Relaxed crystal structures

ThGeSi (Cmcm), relaxed in PBE:
{"group": "Cmcm", "cell": {"a": 4.075, "b": 17.185, "c": 3.929}, "sites": [["Th", "4c", 0, 0.1063, 0.25], ["Ge", "4c", 0, 0.7489, 0.25], ["Si", "4c", 0, 0.4593, 0.25]]}

CaGeSi (Cmcm), relaxed in PBE:
{"group": "Cmcm", "cell": {"a": 3.846, "b": 18.809, "c": 3.81}, "sites": [["Ca", "4c", 0, 0.1094, 0.25], ["Ge", "4c", 0, 0.7512, 0.25], ["Si", "4c", 0, 0.4639, 0.25]]}

LaGeSi (Cmcm), relaxed in PBE:
{"group": "Cmcm", "cell": {"a": 4.076, "b": 18.429, "c": 3.884}, "sites": [["La", "4c", 0, 0.1062, 0.25], ["Ge", "4c", 0, 0.7408, 0.25], ["Si", "4c", 0, 0.4637, 0.25]]}
